Relaxed point defects in LiSi2N3 (Cmc21)

Each is one defect in a periodic cell, named by the atoms that it adds and removes. Nearby atoms may have rearranged, and its site needn't be the most stable one. Unless it was free, the lattice is the bulk crystal's, which may come from another functional.

One Si vacancy (Li16N48Si31), relaxed in r2SCAN:
95
Lattice="0 10.5708 0 9.2059 -5.2854 0 0 15.8562 -9.5563" pbc="T T T"
Si 6.192 12.35 -9.551
Li 0.281 17.768 -9.496
Si 7.695 15.116 -9.427
N 0.761 19.75 -8.784
N 2.769 12.447 -7.87
N 1.812 15.091 -7.853
N 2.782 17.708 -7.873
N 1.517 20.314 -7.947
N 7.343 9.831 -7.841
N 6.458 12.493 -7.822
N 7.353 15.153 -7.758
N 6.38 17.78 -7.821
N 4.59 14.634 -7.566
N 4.526 19.98 -7.576
N 0 17.259 -7.528
N 9.136 17.376 -7.545
Li 9.189 8.81 -7.255
Li 4.572 11.434 -7.269
Si 1.451 11.503 -7.252
Li 4.588 16.676 -7.277
Si 6.067 8.817 -7.182
Si 7.67 11.411 -7.169
Si 3.059 14.049 -7.198
Si 1.541 16.681 -7.185
Si 3.046 19.277 -7.234
Si 6.095 14.063 -7.141
Si 7.634 16.782 -7.123
Li 8.972 13.887 -7.016
N 2.737 8.647 -5.512
N 6.404 8.689 -5.451
N 1.828 11.278 -5.544
N 2.771 13.936 -5.479
N 1.838 16.579 -5.466
N 7.375 6.045 -5.412
N 7.383 11.313 -5.445
N 6.425 13.953 -5.43
N 9.191 3.846 -5.154
N 4.607 6.496 -5.188
N 4.609 11.758 -5.193
N 0.006 14.397 -5.126
Li 0.007 12.345 -4.892
Si 7.666 4.436 -4.757
Si 3.074 7.062 -4.798
Si 6.115 7.088 -4.765
Si 1.53 9.707 -4.813
Li 4.598 9.74 -4.842
Si 7.677 9.719 -4.797
Si 3.074 12.338 -4.824
Si 6.123 12.346 -4.772
Si 1.555 14.997 -4.782
Li 4.583 15.03 -4.829
Li 0.031 17.634 -4.813
N 1.84 4.555 -3.069
N 2.803 7.218 -3.093
N 1.866 9.848 -3.101
N 7.434 9.844 -3.059
N 2.779 12.475 -3.117
N 6.431 1.898 -3.046
N 7.396 4.55 -3.04
N 6.455 7.205 -3.046
Li 0.065 14.035 -2.898
N 4.613 4.11 -2.821
N 0.026 6.74 -2.827
N 0.017 12.035 -2.784
N 4.67 9.381 -2.722
Si 7.727 0.885 -2.418
Si 3.084 3.505 -2.362
Si 6.116 3.514 -2.395
Li 4.594 6.142 -2.441
Si 7.704 6.151 -2.382
Li 0.031 8.749 -2.45
Si 3.113 8.8 -2.4
Si 6.208 8.804 -2.382
Si 1.556 11.446 -2.416
Li 4.613 11.412 -2.433
Si 1.556 6.157 -2.338
N 6.699 -1.917 -0.66
N 1.835 0.734 -0.694
N 7.471 0.764 -0.656
N 2.909 3.305 -0.713
N 6.424 3.369 -0.671
N 7.408 6.009 -0.662
N 1.792 6.178 -0.695
N 2.837 8.74 -0.675
N 4.657 1.088 -0.352
N 4.644 6.594 -0.395
N 0.005 9.118 -0.386
Li 4.57 -0.872 -0.072
Si 3.124 1.781 -0.075
Li 4.43 4.495 -0.112
Li 0.1 7.079 -0.107
Si 3.041 7.076 -0.077
Si 6.133 1.782 -0.002
Si 7.683 4.408 -0.014
Si 1.54 9.71 -0.038
